Relaxed crystal structures

Li2MgPb (Fm-3m), relaxed in PBE:
{"group": "Fm-3m", "cell": {"a": 6.828}, "sites": [["Li", "8c", 0.25, 0.25, 0.25], ["Mg", "4a", 0, 0, 0], ["Pb", "4b", 0.5, 0.5, 0.5]]}

CaMgPb (Pnma), relaxed in PBE:
{"group": "Pnma", "cell": {"a": 7.962, "b": 4.767, "c": 8.986}, "sites": [["Ca", "4c", 0.0223, 0.25, 0.6832], ["Mg", "4c", 0.141, 0.25, 0.0607], ["Pb", "4c", 0.261, 0.25, 0.3812]]}

Cs3LiPb4 (Cmcm), relaxed in PBE:
{"group": "Cmcm", "cell": {"a": 7.549, "b": 17.175, "c": 10.975}, "sites": [["Li", "4a", 0, 0, 0], ["Cs", "4c", 0, 0.7791, 0.25], ["Cs", "8f", 0, 0.3848, 0.0442], ["Pb", "8g", 0.2117, 0.0317, 0.25], ["Pb", "8f", 0, 0.1615, 0.1093]]}

Cs2MgPb4 (Imm2), relaxed in PBE:
{"group": "Imm2", "cell": {"a": 13.422, "b": 7.979, "c": 6.941}, "sites": [["Mg", "2a", 0, 0, 0.5], ["Cs", "4c", 0.2988, 0, 0.682], ["Pb", "4c", 0.1234, 0, 0.1422], ["Pb", "4d", 0, 0.2123, 0.8596]]}

Cs3LiPb4 (R3m), relaxed in PBE:
{"group": "R3m", "cell": {"a": 14.053, "c": 7.452}, "sites": [["Li", "3a", 0, 0, 0.62], ["Cs", "9b", 0.1777, 0.8223, 0.1038], ["Pb", "3a", 0, 0, 0.2434], ["Pb", "9b", 0.9234, 0.0766, 0.9156]]}

Cs2MgPb4 (Cmc21), relaxed in PBE:
{"group": "Cmc2_1", "cell": {"a": 8.242, "b": 15.492, "c": 10.751}, "sites": [["Mg", "4a", 0, -0.0027, 0], ["Cs", "4a", 0, 0.766, 0.2387], ["Cs", "4a", 0, 0.4297, 0.033], ["Pb", "8b", 0.1955, 0.0338, 0.2518], ["Pb", "4a", 0, 0.1776, 0.104], ["Pb", "4a", 0, 0.1858, 0.3844]]}

Rb2MgPb4 (Cmc21), relaxed in PBE:
{"group": "Cmc2_1", "cell": {"a": 7.973, "b": 14.533, "c": 10.71}, "sites": [["Mg", "4a", 0, -0.0022, 0], ["Rb", "4a", 0, 0.7709, 0.2415], ["Rb", "4a", 0, 0.4472, 0.0222], ["Pb", "8b", 0.2019, 0.0359, 0.2518], ["Pb", "4a", 0, 0.1904, 0.1047], ["Pb", "4a", 0, 0.1985, 0.3867]]}

Cs2MgPb4 (P21), no spin, relaxed in PBE:
{"group": "P2_1", "cell": {"a": 8.741, "b": 10.731, "c": 8.253, "beta": 117.64}, "sites": [["Mg", "2a", 0.9945, 0, -0.0043], ["Cs", "2a", 0.5325, 0.2388, 0.7559], ["Cs", "2a", 0.8597, 0.0334, 0.4284], ["Pb", "2a", 0.0771, 0.2504, 0.2308], ["Pb", "2a", 0.0596, 0.2532, 0.8321], ["Pb", "2a", 0.3555, 0.1034, 0.1568], ["Pb", "2a", 0.3723, 0.3844, 0.1703]]}

BaMgPb (P4/nmm), relaxed in PBE:
{"group": "P4/nmm", "origin": 2, "cell": {"a": 5.016, "c": 8.293}, "sites": [["Mg", "2a", 0.75, 0.25, 0], ["Ba", "2c", 0.25, 0.25, 0.6733], ["Pb", "2c", 0.25, 0.25, 0.2181]]}
